Relaxed point defects in Mg3CdS4 (P-43m)

Each is one defect in a periodic cell, named by the atoms that it adds and removes. Nearby atoms may have rearranged, and its site needn't be the most stable one. Unless it was free, the lattice is the bulk crystal's, which may come from another functional.

Cr in place of one Mg atom (Cd6CrMg17S24, charge +4, atomic moments summing to 1.7 μB), relaxed in r2SCAN:
48
Lattice="-5.7138 -5.7138 5.7138 -5.7138 5.7138 5.7138 -5.7138 0 -11.4276" pbc="T T T"
S -7.001 1.631 -7.331
S -9.945 4.224 -7.181
Mg -8.556 -2.783 -5.768
Mg -8.579 2.931 -5.661
Cd -5.588 -0.087 -5.596
S -9.932 1.455 -4.264
S -12.85 4.23 -4.254
S -7.189 -1.489 -4.249
S -10.136 -4.079 -4.093
S -12.699 -1.606 -4.098
Cr -11.428 -2.851 -2.856
Mg -8.554 -0.006 -2.917
Mg -2.853 0.032 -2.859
Mg -11.426 2.828 -2.861
Mg -14.302 0.005 -2.798
Mg -5.733 2.866 -2.767
S -10.154 -1.607 -1.613
S -7.195 -4.217 -1.48
S -4.215 -1.455 -1.461
S -12.914 1.46 -1.45
S -10 4.225 -1.467
S -7.237 1.413 -1.445
Mg -8.574 -2.921 0.023
Cd -5.67 0.001 -0.009
Mg -8.591 2.852 0.004
Cd -11.544 0.074 0.122
S -7.214 -1.461 1.417
S -10.002 -4.199 1.502
S -12.929 -1.452 1.536
S -9.952 1.436 1.464
S -4.233 1.497 1.481
S -7.214 4.255 1.461
Mg -2.831 -0.015 2.743
Mg -5.678 -2.839 2.77
Mg -5.754 2.859 2.844
Mg -8.574 -0.018 2.865
Mg -11.382 2.859 2.871
Mg -14.3 -0.018 2.968
S -7.133 -4.194 4.211
S -4.201 -1.444 4.183
S -9.938 -1.469 4.308
S -7.187 1.437 4.256
Cd -5.593 0.078 5.587
Cd -5.829 5.627 5.589
Mg -8.563 -2.921 5.687
Cd -11.457 0.008 5.724
Mg -8.55 2.852 5.707
S -9.91 1.424 7.164

Cr in place of one Mg atom (Cd6CrMg17S24, charge +2, atomic moments summing to 1.8 μB), relaxed in r2SCAN:
48
Lattice="-5.7138 -5.7138 5.7138 -5.7138 5.7138 5.7138 -5.7138 0 -11.4276" pbc="T T T"
S -7.027 1.591 -7.29
S -9.966 4.246 -7.165
Mg -8.564 -2.79 -5.741
Cd -5.615 -0.04 -5.659
Mg -8.574 2.924 -5.685
S -7.172 -1.465 -4.262
S -9.94 1.468 -4.269
S -12.882 4.229 -4.245
S -10.111 -4.121 -4.133
S -12.739 -1.575 -4.13
Cr -11.428 -2.847 -2.855
Mg -8.545 0.015 -2.912
Mg -2.854 0.014 -2.857
Mg -11.426 2.841 -2.858
Mg -14.307 0.013 -2.801
Mg -5.73 2.862 -2.8
S -10.111 -1.577 -1.584
S -7.172 -4.226 -1.486
S -4.224 -1.461 -1.471
S -7.21 1.432 -1.465
S -9.968 4.227 -1.47
S -12.913 1.469 -1.446
Cd -0.091 -0.039 -0.056
Mg -8.547 -2.917 0.019
Cd -5.698 -0.007 -0.01
Mg -8.558 2.843 0.009
Cd -11.493 0.044 0.067
S -7.192 -1.473 1.429
S -9.981 -4.212 1.487
S -12.918 -1.445 1.506
S -9.944 1.433 1.454
S -4.252 1.488 1.488
S -7.198 4.255 1.469
Mg -5.694 -2.851 2.8
Mg -2.852 -0.001 2.777
Mg -14.285 -0.001 2.938
Mg -8.568 -0.038 2.857
Mg -11.384 2.857 2.853
Mg -5.755 2.857 2.861
S -7.156 -4.211 4.228
S -4.218 -1.447 4.209
S -9.944 -1.476 4.284
S -7.194 1.433 4.261
Cd -5.644 0.042 5.644
Mg -8.59 -2.917 5.697
Cd -11.436 -0.007 5.721
Mg -8.58 2.844 5.707
S -9.927 1.432 7.179

Cr in place of one Mg atom (Cd6CrMg17S24, atomic moments summing to 3.3 μB), relaxed in r2SCAN:
48
Lattice="-5.7138 -5.7138 5.7138 -5.7138 5.7138 5.7138 -5.7138 0 -11.4276" pbc="T T T"
S -7.172 -1.431 -9.946
Mg -8.555 0.063 -8.572
S -9.925 -1.446 -7.203
S -7.2 1.574 -7.158
Mg -8.517 -2.835 -5.761
Cd -11.418 -5.658 -5.693
Cd -5.717 0.054 -5.738
Mg -8.622 2.879 -5.665
S -9.937 -4.142 -4.268
S -7.148 -1.459 -4.269
S -9.982 1.432 -4.225
Cr -11.427 -2.847 -2.856
Mg -14.269 -0.054 -2.851
Mg -8.582 -0.054 -2.861
Mg -2.855 -0.01 -2.857
Mg -11.427 2.863 -2.858
Mg -5.744 2.855 -2.859
S -7.152 -4.238 -1.461
S -4.234 -1.477 -1.461
S -12.869 1.432 -1.486
S -7.21 1.447 -1.482
S -9.965 4.28 -1.484
S -9.934 -1.562 -1.443
Mg -8.528 -2.887 0.044
Cd -11.41 -0.052 -0.01
Cd -5.724 -0.006 -0.013
Mg -8.581 2.865 -0.021
S -9.952 1.454 1.445
S -9.962 -4.244 1.489
S -7.158 -1.468 1.488
S -12.925 -1.446 1.487
S -4.274 1.475 1.462
S -7.188 4.238 1.461
Mg -11.406 2.854 2.842
Mg -5.679 -2.861 2.859
Mg -8.569 -0.002 2.856
Mg -14.294 0.062 2.858
Mg -5.734 2.853 2.873
S -7.176 -4.245 4.225
S -9.976 -1.471 4.227
S -7.186 1.45 4.271
S -4.276 4.254 4.267
Mg -8.608 -2.889 5.673
Cd -5.723 -0.054 5.724
Cd -11.413 -0.007 5.723
Mg -8.556 2.863 5.736
S -7.202 -1.561 7.159
S -9.928 1.445 7.195

Cr in place of one Mg atom (Cd6CrMg17S24, charge -2, atomic moments summing to 3.3 μB), relaxed in r2SCAN:
48
Lattice="-5.7138 -5.7138 5.7138 -5.7138 5.7138 5.7138 -5.7138 0 -11.4276" pbc="T T T"
S -7.106 1.581 -7.292
Cd -5.759 0.082 -5.792
Mg -8.533 2.914 -5.806
Cd -11.413 -5.708 -5.693
Mg -8.656 -2.769 -5.653
Cd -10.824 -0.679 -5.015
S -7.099 -1.445 -4.254
S -9.936 -4.3 -4.248
S -9.899 1.667 -4.247
Cr -11.355 -2.594 -3.089
Mg -8.704 -0.073 -2.957
Mg -5.769 2.823 -2.89
Mg -11.441 2.9 -2.864
Mg -2.851 -0.022 -2.85
S -7.183 -4.247 -1.468
S -7.233 1.419 -1.509
S -9.94 -1.467 -1.381
S -4.227 -1.487 -1.447
S -12.914 1.519 -1.445
S -9.955 4.257 -1.439
Mg -8.59 -2.87 0.018
Cd -11.406 0.038 -0.021
Cd -5.764 -0.033 -0.023
Mg -8.569 2.833 -0.011
S -12.874 -1.443 1.442
S -1.49 -1.445 1.45
S -4.32 1.455 1.422
S -9.961 -4.273 1.488
S -7.222 -1.469 1.478
S -9.931 1.475 1.5
S -7.182 4.22 1.47
Mg -14.292 -0.019 2.841
Mg -2.823 0.094 2.816
Mg -5.726 -2.817 2.856
Mg -8.524 0.038 2.932
Mg -5.763 2.782 2.918
Mg -11.41 2.863 2.861
S -4.177 -1.457 4.088
S -7.194 -4.237 4.238
S -10.023 -1.478 4.184
S -7.113 1.38 4.334
Mg -8.654 -2.862 5.674
Cd -11.424 -0.02 5.716
Mg -8.506 2.792 5.69
S -7.483 -1.466 7.176
S -10.012 1.504 7.157
Mg -8.621 0.064 8.584
S -10.009 -1.443 9.926

Cr in place of one Mg atom (Cd6CrMg17S24, charge -4, atomic moments summing to 3.3 μB), relaxed in r2SCAN:
48
Lattice="-5.7138 -5.7138 5.7138 -5.7138 5.7138 5.7138 -5.7138 0 -11.4276" pbc="T T T"
Mg -8.467 0 -8.654
S -9.948 -1.284 -7.18
S -7.165 1.408 -7.176
Cd -10.687 -5.026 -6.291
Mg -8.463 2.917 -5.781
Mg -8.788 -2.966 -5.738
Cd -5.813 -0.088 -5.729
Cd -11.462 0.049 -5.649
S -4.333 1.454 -4.261
S -7.231 -1.532 -4.236
S -9.903 1.505 -4.244
S -10.028 -3.985 -3.822
Mg -11.386 3.029 -2.983
Mg -8.553 -0.002 -2.858
Mg -2.947 -0.028 -2.877
Mg -5.741 2.88 -2.821
Mg -14.295 0.038 -2.603
Cr -11.477 -2.501 -2.478
S -4.293 -1.538 -1.503
S -12.8 1.782 -1.516
S -7.147 1.451 -1.427
S -9.927 4.252 -1.405
S -7.124 -4.238 -1.338
S -9.682 -1.341 -1.266
Cd -12.139 -0.589 -0.637
Cd -5.753 -0.117 0.011
Mg -8.657 2.749 0.031
Mg -8.51 -2.853 0.123
S -1.357 -1.321 1.289
S -10.035 1.367 1.435
S -4.282 1.41 1.403
S -7.235 4.203 1.457
S -7.078 -1.543 1.626
S -13.027 -1.449 1.716
Mg -8.635 -0.028 2.81
Mg -5.785 2.721 2.819
Mg -11.447 2.759 2.8
Mg -14.359 0.139 2.988
Mg -5.549 -3.026 3.105
S -7.432 -4.222 4.175
S -7.275 1.422 4.231
S -4.324 3.964 4.163
S -9.985 -1.468 4.275
Mg -8.499 2.925 5.736
Mg -8.567 -2.836 5.759
Cd -11.383 -0.012 5.802
S -7.242 -1.4 7.191
S -9.878 1.48 7.153

Cr in place of one Mg atom (Cd6CrMg17S24, charge -3, atomic moments summing to 3.8 μB), relaxed in r2SCAN:
48
Lattice="-5.7138 -5.7138 5.7138 -5.7138 5.7138 5.7138 -5.7138 0 -11.4276" pbc="T T T"
S -7.197 1.521 -7.212
Mg -8.558 2.954 -5.775
Cd -5.778 0.084 -5.745
Mg -8.701 -2.673 -5.615
Cd -10.711 -0.745 -4.947
S -9.941 -4.304 -4.243
S -7.018 -1.482 -4.204
S -9.916 1.811 -4.187
Mg -8.749 -0.093 -3.054
Cr -11.426 -2.719 -2.952
Mg -5.768 2.824 -2.896
Mg -2.855 -0.029 -2.849
Mg -11.467 2.975 -2.826
S -7.187 -4.265 -1.471
S -7.249 1.414 -1.54
S -4.22 -1.478 -1.426
S -9.935 -1.447 -1.37
S -12.945 1.57 -1.424
S -9.952 4.294 -1.395
Cd -11.403 0.077 -0.055
Mg -8.602 -2.865 -0.003
Cd -17.081 -0.028 0.03
Cd -5.786 -0.019 -0.033
Mg -8.573 2.825 -0.026
S -12.836 -1.418 1.437
S -1.511 -1.419 1.437
S -4.326 1.471 1.398
S -9.948 -4.262 1.497
S -7.224 -1.479 1.463
S -9.904 1.465 1.506
S -7.189 4.221 1.456
Mg -5.741 -2.873 2.807
Mg -14.309 -0.036 2.818
Mg -2.872 0.08 2.816
Mg -8.503 0.03 2.929
Mg -11.368 2.829 2.893
Mg -5.756 2.797 2.896
S -4.202 -1.526 3.97
S -7.188 -4.269 4.236
S -10.001 -1.496 4.17
S -7.121 1.417 4.304
Mg -8.613 -2.856 5.681
Cd -11.42 -0.05 5.686
Mg -8.501 2.797 5.697
S -10.011 1.468 7.113
S -7.446 -1.447 7.154
Mg -8.579 0.077 8.557
S -9.991 -1.432 9.875

Cr in place of one Mg atom (Cd6CrMg17S24, charge -1, atomic moments summing to 3.8 μB), relaxed in r2SCAN:
48
Lattice="-5.7138 -5.7138 5.7138 -5.7138 5.7138 5.7138 -5.7138 0 -11.4276" pbc="T T T"
Mg -8.544 0.016 -8.559
S -7.189 1.463 -7.181
Mg -8.59 -2.863 -5.694
Cd -11.432 -0.016 -5.695
Cd -5.747 0.014 -5.74
Mg -8.542 2.85 -5.737
S -9.937 -4.26 -4.258
S -9.954 1.483 -4.253
S -7.182 -1.471 -4.235
Mg -5.728 -2.858 -2.851
Cr -11.414 -2.826 -2.869
Mg -14.257 -0.009 -2.86
Mg -8.594 -0.01 -2.854
Mg -2.857 -0.004 -2.854
Mg -11.423 2.858 -2.859
Mg -5.714 2.852 -2.868
S -7.181 -4.253 -1.457
S -4.247 -1.474 -1.463
S -12.893 1.484 -1.466
S -7.18 1.472 -1.469
S -9.956 4.24 -1.461
S -9.931 -1.441 -1.443
Mg -8.595 -2.85 -0.012
Cd -17.102 0.009 0.019
Cd -11.417 -0.015 -0.02
Cd -5.725 -0.004 0.004
Mg -8.577 2.85 0.002
S -9.96 -4.26 1.471
S -12.892 -1.466 1.475
S -7.183 -1.477 1.478
S -9.961 1.476 1.486
S -4.246 1.461 1.46
S -7.18 4.241 1.467
Mg -14.303 0.011 2.845
Mg -5.712 -2.859 2.873
Mg -8.571 0 2.861
Mg -5.701 2.853 2.853
S -7.181 -4.26 4.247
S -9.959 -1.479 4.241
S -4.241 -1.464 4.238
S -7.18 1.476 4.235
Mg -8.545 -2.849 5.731
Cd -11.417 -0.003 5.714
Mg -8.565 2.851 5.718
S -7.205 -1.438 7.157
S -9.962 1.472 7.188
S -7.18 4.242 7.174
S -9.954 -1.476 9.945

Cr in place of one Mg atom (Cd6CrMg17S24, charge +1, atomic moments summing to 2.6 μB), relaxed in r2SCAN:
48
Lattice="-5.7138 -5.7138 5.7138 -5.7138 5.7138 5.7138 -5.7138 0 -11.4276" pbc="T T T"
S -7.187 -1.446 -9.933
S -9.953 -1.462 -7.179
S -7.194 1.595 -7.226
Mg -8.501 -2.804 -5.752
Cd -5.664 0.048 -5.754
Cd -11.429 -0.036 -5.694
Mg -8.635 2.911 -5.675
S -7.124 -1.432 -4.291
S -9.926 -4.138 -4.201
S -9.974 1.448 -4.245
S -12.838 -1.563 -4.099
Cr -11.426 -2.941 -2.872
Mg -8.545 -0.009 -2.912
Mg -2.853 0.016 -2.856
Mg -11.426 2.86 -2.858
Mg -14.317 -0.001 -2.797
Mg -5.713 2.854 -2.839
S -10.031 -1.579 -1.61
S -7.131 -4.233 -1.485
S -4.225 -1.468 -1.473
S -7.202 1.447 -1.484
S -12.877 1.451 -1.469
S -9.95 4.264 -1.494
Mg -8.546 -2.89 -0.028
Cd -11.424 -0.035 -0.021
Cd -5.717 -0.012 -0.02
Mg -8.568 2.857 -0.012
S -7.192 -1.482 1.439
S -9.941 1.425 1.428
S -9.954 -4.218 1.457
S -12.892 -1.466 1.465
S -4.291 1.479 1.488
S -7.197 4.246 1.472
Mg -5.711 -2.855 2.841
Mg -2.894 0.017 2.833
Mg -11.377 2.858 2.822
Mg -14.233 0.009 2.885
Mg -8.57 -0.028 2.857
Mg -5.762 2.856 2.892
S -7.182 -4.215 4.261
S -9.946 -1.484 4.274
S -7.198 1.424 4.287
S -4.302 4.278 4.291
Mg -8.593 -2.889 5.744
Cd -11.417 -0.012 5.732
Mg -8.57 2.858 5.727
Cd -5.755 -5.667 5.752
S -9.94 1.452 7.198

Cr in place of one Mg atom (Cd6CrMg17S24, charge +3, atomic moments summing to 1 μB), relaxed in r2SCAN:
48
Lattice="-5.7138 -5.7138 5.7138 -5.7138 5.7138 5.7138 -5.7138 0 -11.4276" pbc="T T T"
S -7.002 1.63 -7.33
S -9.95 4.226 -7.183
Mg -8.554 -2.776 -5.765
Mg -8.583 2.937 -5.662
Cd -5.58 -0.089 -5.598
S -9.939 1.459 -4.269
S -12.861 4.219 -4.25
S -7.189 -1.481 -4.248
S -10.137 -4.078 -4.091
S -12.712 -1.607 -4.097
Cr -11.428 -2.841 -2.854
Mg -8.533 0.03 -2.914
Mg -2.853 0.02 -2.857
Mg -11.426 2.824 -2.857
Mg -14.321 0.029 -2.798
Mg -5.739 2.868 -2.784
S -10.139 -1.605 -1.614
S -7.195 -4.215 -1.491
S -4.212 -1.452 -1.465
S -7.21 1.431 -1.457
S -9.989 4.219 -1.465
S -12.914 1.461 -1.445
Mg -8.537 -2.922 0.046
Cd -5.695 -0.005 -0.011
Mg -8.559 2.84 0.009
Cd -11.532 0.089 0.125
S -7.185 -1.468 1.428
S -9.995 -4.201 1.494
S -12.927 -1.444 1.517
S -9.935 1.437 1.465
S -4.227 1.496 1.494
S -7.209 4.263 1.462
Mg -5.684 -2.845 2.784
Mg -2.845 -0.025 2.75
Mg -5.767 2.855 2.841
Mg -8.57 -0.052 2.858
Mg -11.375 2.858 2.871
Mg -14.289 -0.024 2.967
S -7.14 -4.2 4.222
S -4.21 -1.445 4.198
S -9.951 -1.472 4.286
S -7.205 1.436 4.251
Cd -5.605 0.089 5.586
Cd -5.839 5.62 5.594
Mg -8.599 -2.924 5.669
Cd -11.439 -0.004 5.72
Mg -8.579 2.839 5.707
S -9.928 1.43 7.172

Pt in place of one Mg atom (Cd6Mg17PtS24, charge +2, atomic moments summing to 1.5 μB), loosely relaxed in r2SCAN:
48
Lattice="-5.7138 -5.7138 5.7138 -5.7138 5.7138 5.7138 -5.7138 0 -11.4276" pbc="T T T"
S -7.159 -1.436 -9.933
S -9.908 -1.424 -7.229
S -7.133 1.655 -7.18
Mg -8.479 -2.772 -5.818
Cd -5.631 0.012 -5.68
Mg -8.657 2.946 -5.608
S -7.139 -1.464 -4.283
S -10.007 -4.062 -4.245
S -12.851 -1.637 -4.245
S -9.976 1.412 -4.236
Pt -11.427 -2.839 -2.855
Mg -8.541 -0.036 -2.905
Mg -2.855 -0.019 -2.857
Mg -11.425 2.847 -2.857
Mg -14.31 -0.037 -2.808
Mg -5.759 2.859 -2.821
S -7.138 -4.218 -1.469
S -10 -1.638 -1.467
S -4.22 -1.474 -1.454
S -12.875 1.413 -1.479
S -7.226 1.423 -1.478
S -9.978 4.277 -1.495
Cd -5.715 -0.014 -0.019
Cd -0.08 0.012 -0.037
Mg -8.572 2.862 -0.028
Mg -8.479 -2.96 0.098
Cd -11.456 -0.005 0.06
S -9.933 1.438 1.432
S -9.978 -4.226 1.514
S -7.164 -1.466 1.47
S -12.941 -1.422 1.516
S -4.286 1.496 1.471
S -7.202 4.242 1.454
Mg -5.665 -2.854 2.821
Mg -2.857 0.062 2.784
Mg -11.366 2.855 2.845
Mg -8.568 -0.021 2.857
Mg -14.279 0.062 2.93
Mg -5.773 2.855 2.87
S -7.162 -4.225 4.2
S -9.972 -1.468 4.243
S -7.203 1.438 4.284
S -4.285 4.249 4.282
Mg -8.658 -2.959 5.618
Cd -11.42 -0.014 5.731
Cd -5.678 -0.006 5.652
Mg -8.566 2.861 5.744
S -9.912 1.423 7.193

Pt in place of one Mg atom (Cd6Mg17PtS24, charge +4), loosely relaxed in r2SCAN:
48
Lattice="-5.7138 -5.7138 5.7138 -5.7138 5.7138 5.7138 -5.7138 0 -11.4276" pbc="T T T"
S -7.197 -1.449 -9.875
S -9.983 -1.435 -7.116
S -7.34 1.442 -7.092
Mg -8.369 -2.697 -5.914
Cd -5.561 -0.058 -5.625
Mg -8.677 3.005 -5.639
S -9.643 -4.441 -4.446
S -7.144 -1.474 -4.225
S -9.965 1.477 -4.239
S -10.084 -3.054 -3.06
Mg -8.217 0.341 -3.119
Mg -11.39 2.891 -2.868
Pt -12.155 -2.833 -2.834
Mg -5.618 -2.788 -2.756
Mg -2.886 0.004 -2.793
S -7.166 -4.196 -1.476
S -12.81 1.445 -1.508
S -9.964 4.248 -1.457
S -4.23 -1.407 -1.374
S -7.152 1.531 -1.399
Cd -0.277 -0.106 -0.127
Mg -8.555 2.898 0.048
Cd -5.702 0.035 0.052
Mg -8.227 -3.142 0.367
Cd -11.657 0.325 0.357
S -9.996 -4.217 1.52
S -12.825 -1.52 1.484
S -7.172 -1.391 1.53
S -9.911 1.532 1.537
S -4.301 1.536 1.53
S -7.224 4.325 1.49
Mg -2.987 -0.024 2.789
Mg -5.72 -2.789 2.906
Mg -8.564 0.035 2.924
Mg -5.786 2.92 2.872
Mg -11.359 -2.812 2.972
Mg -14.084 -0.178 3.039
S -7.223 -4.167 4.245
S -9.958 -1.387 4.293
S -7.227 1.534 4.305
Cd -5.674 0.146 5.618
Mg -8.701 -2.908 5.674
Cd -11.404 0.014 5.785
Mg -8.605 2.888 5.787
S -7.35 -1.388 7.163
S -10.008 1.538 7.23
Mg -8.704 0.128 8.665
S -10.008 -1.406 9.999

Pt in place of one Mg atom (Cd6Mg17PtS24, atomic moments summing to 1.5 μB), loosely relaxed in r2SCAN:
48
Lattice="-5.7138 -5.7138 5.7138 -5.7138 5.7138 5.7138 -5.7138 0 -11.4276" pbc="T T T"
S -7.174 -1.415 -9.948
S -7.295 1.547 -7.112
Mg -8.487 -2.789 -5.785
Cd -11.416 -5.641 -5.692
Cd -11.439 -0.061 -5.672
Cd -5.721 0.076 -5.74
Mg -8.648 2.926 -5.642
S -9.836 -4.177 -4.32
S -7.138 -1.44 -4.264
S -12.835 -1.566 -4.152
S -9.993 1.462 -4.228
Pt -11.423 -3.126 -2.865
Mg -8.6 -0.038 -2.889
Mg -2.855 0.011 -2.856
Mg -11.425 2.886 -2.857
Mg -14.253 -0.037 -2.823
Mg -5.726 2.854 -2.833
S -10.017 -1.572 -1.562
S -7.142 -4.23 -1.457
S -4.229 -1.473 -1.468
S -7.225 1.448 -1.483
S -12.857 1.461 -1.485
S -9.963 4.297 -1.479
Mg -8.583 -2.87 -0.024
Cd -11.41 -0.062 -0.044
Cd -5.727 -0.003 -0.022
Mg -8.59 2.867 -0.014
S -7.191 -1.476 1.446
S -9.956 1.436 1.439
S -9.961 -4.224 1.479
S -12.892 -1.449 1.493
S -4.282 1.482 1.458
S -7.194 4.243 1.468
Mg -5.699 -2.858 2.835
Mg -2.877 0.051 2.848
Mg -11.401 2.854 2.835
Mg -14.258 0.047 2.869
Mg -8.569 -0.012 2.858
Mg -5.739 2.853 2.879
S -7.178 -4.222 4.237
S -4.242 -1.449 4.222
S -9.947 -1.477 4.269
S -7.183 1.437 4.277
S -4.285 4.271 4.262
Mg -8.555 -2.869 5.741
Cd -11.409 -0.003 5.735
Mg -8.549 2.867 5.732
S -9.915 1.449 7.199

Pt in place of one Mg atom (Cd6Mg17PtS24, charge -2), loosely relaxed in r2SCAN:
48
Lattice="-5.7138 -5.7138 5.7138 -5.7138 5.7138 5.7138 -5.7138 0 -11.4276" pbc="T T T"
Mg -8.562 -0.002 -8.535
S -7.208 1.455 -7.218
Cd -5.838 0.012 -5.766
Mg -8.473 2.899 -5.815
Mg -8.682 -2.85 -5.596
Cd -11.29 -0.053 -5.503
S -9.915 1.693 -4.271
S -9.985 -4.256 -4.171
S -7.203 -1.469 -4.195
S -4.267 1.368 -4.219
Pt -11.378 -1.579 -3.004
Mg -2.861 -0.11 -2.877
Mg -8.795 -0.041 -2.949
Mg -5.748 2.815 -2.898
Mg -14.07 -0.044 -2.814
Mg -11.443 2.919 -2.827
S -7.232 1.423 -1.53
S -4.253 -1.538 -1.45
S -12.918 1.6 -1.396
S -9.95 4.248 -1.415
S -9.826 -1.431 -1.295
Cd -5.807 -0.063 -0.051
Cd -11.44 0.022 -0.064
Mg -8.571 -2.991 0.028
Mg -8.571 2.803 -0.015
Cd -17.028 0 0.065
S -4.305 1.373 1.427
S -7.196 -1.545 1.484
S -1.484 -1.466 1.452
S -12.866 -1.441 1.461
S -9.935 1.454 1.514
S -7.15 4.172 1.451
Mg -14.315 -0.003 2.835
Mg -5.698 -2.908 2.881
Mg -8.533 -0.031 2.895
Mg -11.457 2.823 2.861
Mg -5.668 2.818 2.875
S -7.163 -4.376 4.194
S -9.97 -1.544 4.208
S -4.266 -1.484 4.243
S -12.846 1.383 4.284
S -7.113 1.423 4.273
Mg -8.61 -3.041 5.623
Mg -8.529 2.799 5.722
Cd -11.333 -0.055 5.758
S -7.418 -1.461 6.934
S -9.908 1.441 7.222
S -9.925 -1.443 9.908

Pt in place of one Mg atom (Cd6Mg17PtS24, charge -1, atomic moments summing to 0.8 μB), loosely relaxed in r2SCAN:
48
Lattice="-5.7138 -5.7138 5.7138 -5.7138 5.7138 5.7138 -5.7138 0 -11.4276" pbc="T T T"
Mg -8.483 0.115 -8.653
S -7.382 1.532 -7.044
Mg -8.491 -2.753 -5.793
Cd -5.735 0.12 -5.74
Cd -11.384 -0.104 -5.644
Mg -8.654 2.985 -5.601
S -9.86 -4.174 -4.393
S -12.797 -1.619 -4.162
S -7.134 -1.417 -4.247
S -9.968 1.472 -4.203
Pt -11.747 -3.593 -3.126
Mg -5.706 -2.842 -2.86
Mg -2.863 0.014 -2.863
Mg -14.195 -0.087 -2.815
Mg -8.586 -0.021 -2.809
Mg -11.422 2.866 -2.839
S -9.913 -1.475 -1.453
S -4.227 -1.469 -1.453
S -12.85 1.461 -1.457
S -7.183 1.508 -1.47
S -9.975 4.317 -1.469
S -7.148 -4.215 -1.427
Mg -8.572 -2.795 0.005
Cd -11.34 -0.05 -0.029
Cd -5.727 0.017 -0.015
Mg -8.587 2.889 -0.008
S -4.276 1.506 1.435
S -9.954 -4.204 1.49
S -7.134 -1.463 1.49
S -12.898 -1.379 1.528
S -9.932 1.487 1.489
S -7.184 4.246 1.48
Mg -5.642 -2.863 2.851
Mg -11.429 -2.81 2.868
Mg -8.535 0.008 2.866
Mg -14.312 0.12 2.87
Mg -5.709 2.854 2.892
S -7.182 -4.218 4.195
S -4.189 -1.411 4.171
S -9.922 -1.458 4.263
S -7.138 1.425 4.292
Mg -8.512 -2.86 5.741
Cd -11.406 -0.007 5.731
Mg -8.554 2.821 5.717
Cd -5.768 -5.624 5.769
S -9.891 1.409 7.208
S -7.179 4.215 7.171
S -10.006 -1.427 9.985

Pt in place of one Mg atom (Cd6Mg17PtS24, charge +1, atomic moments summing to 2.2 μB), loosely relaxed in r2SCAN:
48
Lattice="-5.7138 -5.7138 5.7138 -5.7138 5.7138 5.7138 -5.7138 0 -11.4276" pbc="T T T"
S -7.127 1.498 -7.206
S -9.956 4.244 -7.178
Mg -8.571 -2.813 -5.73
Cd -5.664 -0.026 -5.683
Mg -8.566 2.901 -5.696
S -9.948 1.473 -4.263
S -10.012 -4.215 -4.22
S -12.835 -1.489 -4.217
S -7.181 -1.468 -4.25
S -12.887 4.233 -4.249
Pt -11.426 -2.852 -2.856
Mg -8.559 0.015 -2.892
Mg -2.855 0.004 -2.857
Mg -11.426 2.849 -2.857
Mg -14.292 0.014 -2.821
Mg -5.722 2.86 -2.828
S -7.174 -4.237 -1.472
S -10.014 -1.491 -1.497
S -4.235 -1.467 -1.47
S -12.904 1.473 -1.45
S -7.197 1.45 -1.465
S -9.963 4.232 -1.465
Mg -8.563 -2.896 0.011
Cd -11.457 0.029 0.04
Cd -5.707 -0.007 -0.007
Mg -8.562 2.85 0.007
S -7.189 -1.475 1.446
S -9.971 -4.232 1.483
S -12.905 -1.448 1.493
S -9.947 1.454 1.469
S -4.25 1.478 1.474
S -7.188 4.249 1.469
Mg -5.703 -2.855 2.827
Mg -2.852 -0.001 2.804
Mg -14.285 -0.001 2.91
Mg -8.568 -0.024 2.858
Mg -11.408 2.857 2.857
Mg -5.732 2.857 2.857
S -7.168 -4.231 4.232
S -4.231 -1.451 4.22
S -7.19 1.454 4.247
S -9.947 -1.476 4.267
Mg -8.574 -2.895 5.705
Cd -11.428 -0.007 5.719
Cd -5.677 0.028 5.671
Mg -8.575 2.849 5.709
Cd -5.758 5.688 5.681
S -9.941 1.449 7.18

Pt in place of one Mg atom (Cd6Mg17PtS24, charge +3, atomic moments summing to 0.7 μB), loosely relaxed in r2SCAN:
48
Lattice="-5.7138 -5.7138 5.7138 -5.7138 5.7138 5.7138 -5.7138 0 -11.4276" pbc="T T T"
S -7.166 -1.455 -9.902
S -9.983 -1.444 -7.146
S -7.342 1.314 -6.978
Mg -8.461 -2.712 -5.822
Mg -8.642 2.946 -5.651
Cd -5.586 -0.063 -5.641
S -9.763 -4.346 -4.338
S -7.134 -1.498 -4.198
S -9.974 1.487 -4.21
Mg -8.232 0.31 -3.12
S -10.339 -2.959 -2.944
Pt -12.459 -2.86 -2.852
Mg -5.612 -2.801 -2.755
Mg -2.856 -0.007 -2.802
Mg -11.399 2.893 -2.834
S -7.144 -4.217 -1.471
S -12.864 1.489 -1.475
S -15.659 -1.408 -1.444
S -4.206 -1.418 -1.384
S -7.13 1.507 -1.406
S -9.938 4.23 -1.437
Cd -0.185 -0.071 -0.095
Mg -8.528 2.886 0.044
Cd -5.655 0.04 0.056
Mg -8.241 -3.14 0.335
Cd -11.692 0.338 0.352
S -9.976 -4.236 1.523
S -12.86 -1.497 1.499
S -7.162 -1.392 1.503
S -9.905 1.518 1.523
S -4.224 1.54 1.525
S -7.185 4.308 1.484
Mg -2.922 -0.033 2.825
Mg -11.367 -2.812 2.939
Mg -5.713 -2.801 2.889
Mg -8.543 0.037 2.916
Mg -5.728 2.922 2.864
Mg -14.163 -0.111 3.01
S -7.194 -4.19 4.238
S -9.948 -1.405 4.258
S -7.183 1.546 4.26
Cd -5.66 0.129 5.629
Mg -8.633 -2.863 5.667
Cd -11.377 0.004 5.762
Mg -8.561 2.876 5.764
S -7.335 -1.277 7.044
S -9.995 1.545 7.203
Mg -8.651 0.119 8.604
